Relaxed point defects in IrPSe (P213)

Each is one defect in a periodic cell, named by the atoms that it adds and removes. Nearby atoms may have rearranged, and its site needn't be the most stable one. Unless it was free, the lattice is the bulk crystal's, which may come from another functional.

Os in place of one Ir atom (Ir15OsP16Se16, charge +1), loosely relaxed in r2SCAN:
48
Lattice="5.8296 -5.8296 -5.8296 5.8296 5.8296 -5.8296 5.8296 -5.8296 5.8296" pbc="T T T"
Se 9.526 -2.147 -7.974
Ir 10.244 1.36 -7.362
Ir 13.017 -1.54 -7.215
Se 7.927 -5.045 -6.592
P 10.844 -0.795 -6.631
Se 7.925 0.778 -6.633
Se 10.877 -3.71 -5.066
P 7.939 -2.097 -5.088
Se 5.068 -3.713 -5.036
P 13.782 -2.141 -5.046
P 7.949 3.69 -5.048
Ir 10.099 -1.383 -4.464
Ir 13.201 -4.295 -4.31
Ir 7.352 1.541 -4.309
Os 7.46 -4.215 -4.19
P 9.571 -5.11 -3.767
Se 6.63 -6.587 -3.7
Se 12.452 -6.625 -3.728
P 15.363 -5.06 -3.714
Se 6.596 -0.767 -3.719
Se 12.437 -0.79 -3.711
P 9.513 0.773 -3.71
P 12.44 -9.532 -2.119
Se 9.523 -7.985 -2.132
P 6.526 -3.715 -2.087
P 12.431 -3.7 -2.141
Se 3.681 -2.141 -2.136
Se 9.519 -2.146 -2.147
P 6.609 2.12 -2.147
Ir 10.26 -4.469 -1.556
Ir 10.274 1.348 -1.535
Ir 4.448 1.36 -1.534
Ir 13.022 -7.371 -1.409
Ir 7.187 -1.557 -1.407
Ir 13.013 -1.539 -1.381
P 10.856 -6.624 -0.805
Se 7.924 -5.073 -0.788
P 5.028 -0.802 -0.807
P 10.858 -0.797 -0.795
Se 7.949 0.773 -0.801
Se 5.026 -3.72 0.788
Se 10.859 -3.708 0.77
P 7.95 -2.147 0.769
Ir 10.113 -7.211 1.366
Ir 4.296 -1.408 1.362
Ir 10.116 -1.384 1.359
Ir 7.36 -4.304 1.527
P 9.514 -5.056 2.118

Os in place of one Ir atom (Ir35OsP36Se36, charge -1), relaxed in r2SCAN:
108
Lattice="0 -5.8296 -11.6591 -11.6591 0 5.8296 -5.8296 11.6591 0" pbc="T T T"
Ir -7.369 4.453 -10.282
Ir -4.288 1.539 -10.118
P -2.123 -5.035 -9.531
Se -5.044 -0.788 -9.53
Se -5.043 5.057 -9.535
P -5.041 -3.703 -7.955
Se -7.958 -2.131 -7.954
Se -2.124 -2.131 -7.958
P -10.868 2.126 -7.954
P -5.038 2.13 -7.959
Se -7.956 3.702 -7.957
Ir -7.205 -4.455 -7.37
Ir -7.204 1.377 -7.368
Ir -7.205 7.207 -7.363
Ir -10.28 -1.533 -7.205
Ir -4.451 -1.538 -7.205
Ir -10.283 4.292 -7.204
Ir -4.455 4.29 -7.205
Se -9.538 -5.042 -6.598
P -12.444 -0.791 -6.615
P -6.619 -0.788 -6.616
Se -9.532 0.785 -6.61
Se -3.703 0.787 -6.614
P -12.451 5.044 -6.613
P -6.616 5.046 -6.619
Se -9.535 6.617 -6.613
Se -12.431 -3.707 -5.045
Se -6.612 -3.706 -5.04
P -9.533 -2.155 -5.035
P -3.7 -2.124 -5.041
Se -12.445 2.126 -5.044
Se -6.616 2.129 -5.045
P -15.362 3.707 -5.035
P -9.531 3.707 -5.04
P -3.7 3.705 -5.042
Se -6.612 7.958 -5.046
Ir -13.2 -1.376 -4.455
Ir -7.365 -1.371 -4.456
Ir -1.538 -1.375 -4.453
Ir -13.192 4.454 -4.45
Ir -7.366 4.455 -4.453
Os -10.122 -4.293 -4.293
Ir -10.119 1.543 -4.287
Ir -4.287 1.54 -4.289
Ir -10.116 7.373 -4.289
Se -10.869 -0.782 -3.705
Se -5.039 -0.787 -3.7
P -13.783 0.787 -3.7
P -7.957 0.787 -3.702
P -2.125 0.789 -3.7
Se -10.874 5.048 -3.701
Se -5.041 5.042 -3.7
P -13.815 6.624 -3.701
P -7.952 6.621 -3.701
P -10.864 -3.703 -2.158
Se -7.961 -2.133 -2.132
P -10.868 2.128 -2.128
P -5.039 2.125 -2.127
Se -13.787 3.704 -2.129
Se -7.955 3.701 -2.128
P -10.871 7.956 -2.129
P -5.038 7.957 -2.125
Se -7.955 9.53 -2.126
Ir -13.034 1.378 -1.539
Ir -7.206 1.376 -1.541
Ir -1.378 1.375 -1.539
Ir -13.029 7.203 -1.536
Ir -7.203 7.205 -1.537
Ir -10.285 -1.537 -1.371
Ir -4.453 -1.539 -1.375
Ir -10.282 4.292 -1.376
Ir -4.452 4.289 -1.374
P -12.446 -0.788 -0.788
P -6.623 -0.792 -0.791
Se -9.533 0.79 -0.784
Se -3.703 0.786 -0.781
P -12.448 5.044 -0.789
P -6.618 5.041 -0.787
Se -15.366 6.622 -0.78
Se -9.533 6.618 -0.783
Se -3.703 6.614 -0.781
P -6.617 10.872 -0.785
Se -12.446 2.128 0.785
Se -6.618 2.127 0.785
P -9.533 3.706 0.789
P -3.699 3.7 0.79
Se -12.446 7.959 0.788
Se -6.615 7.958 0.786
P -15.363 9.533 0.787
P -9.532 9.536 0.79
Ir -13.197 4.454 1.377
Ir -7.369 4.454 1.378
Ir -13.2 10.283 1.378
Ir -10.119 1.543 1.54
Ir -4.291 1.539 1.542
Ir -15.947 7.368 1.544
Ir -10.119 7.372 1.542
Se -10.872 -0.785 2.13
P -7.958 0.79 2.132
Se -10.873 5.044 2.127
P -13.784 6.619 2.131
P -7.956 6.619 2.13
Se -10.876 10.873 2.13
P -10.864 2.125 3.706
Se -13.784 3.699 3.704
Se -13.787 9.531 3.705
Ir -13.033 7.203 4.292
Ir -16.113 10.121 4.454

Os in place of one Ir atom (Ir35OsP36Se36, atomic moments summing to 0.9 μB), loosely relaxed in r2SCAN:
108
Lattice="0 -5.8296 -11.6591 -11.6591 0 5.8296 -5.8296 11.6591 0" pbc="T T T"
Ir -7.368 4.451 -10.281
Ir -4.287 1.539 -10.117
P -2.126 -5.042 -9.526
Se -5.045 -0.79 -9.53
Se -5.038 5.056 -9.533
P -5.045 -3.705 -7.959
Se -7.959 -2.125 -7.96
Se -2.131 -2.128 -7.956
P -10.87 2.126 -7.962
P -5.041 2.127 -7.96
Se -7.958 3.703 -7.957
Ir -7.21 -4.451 -7.365
Ir -7.208 1.378 -7.37
Ir -7.218 7.202 -7.357
Ir -10.287 -1.531 -7.217
Ir -4.456 -1.543 -7.207
Ir -10.285 4.289 -7.208
Ir -4.454 4.289 -7.199
Se -9.542 -5.038 -6.595
P -12.451 -0.788 -6.621
P -6.619 -0.787 -6.619
Se -9.535 0.79 -6.617
Se -3.705 0.784 -6.616
P -12.448 5.039 -6.62
P -6.62 5.039 -6.615
Se -9.541 6.614 -6.613
P -9.543 -2.112 -5.063
Se -12.433 -3.713 -5.04
Se -6.604 -3.706 -5.05
P -3.702 -2.125 -5.041
Se -12.445 2.12 -5.048
Se -6.617 2.125 -5.047
P -15.359 3.704 -5.039
P -9.527 3.705 -5.045
P -3.701 3.701 -5.036
Se -6.618 7.956 -5.038
Ir -13.196 -1.378 -4.454
Ir -7.372 -1.371 -4.46
Ir -1.539 -1.375 -4.452
Ir -13.188 4.441 -4.455
Ir -7.365 4.451 -4.452
Ir -10.119 1.542 -4.291
Ir -4.291 1.537 -4.292
Ir -10.115 7.368 -4.291
Os -10.077 -4.25 -4.247
Se -10.879 -0.777 -3.705
Se -5.047 -0.791 -3.701
P -13.787 0.787 -3.7
P -7.956 0.789 -3.699
P -2.127 0.79 -3.698
Se -10.869 5.037 -3.702
Se -5.044 5.04 -3.698
P -13.766 6.591 -3.708
P -7.954 6.615 -3.697
P -10.893 -3.712 -2.108
Se -7.959 -2.132 -2.131
P -10.869 2.123 -2.13
P -5.04 2.123 -2.13
Se -13.786 3.698 -2.127
Se -7.956 3.7 -2.128
P -10.87 7.953 -2.13
P -5.04 7.956 -2.126
Se -7.958 9.529 -2.127
Ir -13.037 1.373 -1.539
Ir -7.206 1.374 -1.536
Ir -1.377 1.373 -1.537
Ir -13.033 7.199 -1.539
Ir -7.203 7.203 -1.538
Ir -10.286 -1.54 -1.373
Ir -4.456 -1.54 -1.376
Ir -10.282 4.287 -1.377
Ir -4.454 4.287 -1.376
P -12.448 -0.791 -0.787
P -6.621 -0.791 -0.788
Se -9.534 0.785 -0.783
Se -3.705 0.786 -0.782
P -12.447 5.037 -0.788
P -6.618 5.038 -0.787
Se -15.366 6.61 -0.769
Se -9.533 6.615 -0.786
Se -3.705 6.614 -0.782
P -6.621 10.868 -0.785
Se -12.447 2.125 0.783
Se -6.615 2.125 0.785
P -9.53 3.703 0.786
P -3.7 3.704 0.788
Se -12.449 7.956 0.782
Se -6.615 7.955 0.784
P -15.363 9.533 0.788
P -9.531 9.534 0.789
Ir -13.199 4.452 1.375
Ir -7.368 4.453 1.376
Ir -13.201 10.283 1.375
Ir -10.12 1.538 1.538
Ir -4.286 1.541 1.544
Ir -15.948 7.367 1.544
Ir -10.121 7.368 1.535
Se -10.874 -0.789 2.131
P -7.957 0.79 2.133
Se -10.876 5.04 2.121
P -13.786 6.618 2.129
P -7.957 6.619 2.129
Se -10.877 10.87 2.126
P -10.87 2.126 3.699
Se -13.787 3.7 3.702
Se -13.789 9.532 3.701
Ir -13.036 7.206 4.289
Ir -16.116 10.12 4.457

One interstitial He atom (HeIr4P4Se4), relaxed in r2SCAN with the lattice free:
13
Lattice="5.8772 -0.0274 -0.0274 -0.0274 5.8772 0.0274 5.8223 5.8772 5.8772" pbc="T T T"
Se 5.03 2.142 0.799
P 1.947 3.814 0.877
Ir 4.185 4.531 1.393
Ir 7.281 7.426 1.594
Se 6.506 5.105 2.168
P 3.599 6.688 2.151
Se 9.469 3.736 3.644
P 6.523 8.012 3.751
Ir 4.376 7.235 4.298
Ir 7.053 10.207 4.517
P 10.8 5.061 5.047
Se 7.847 6.609 5.082
He 8.9 8.561 5.624
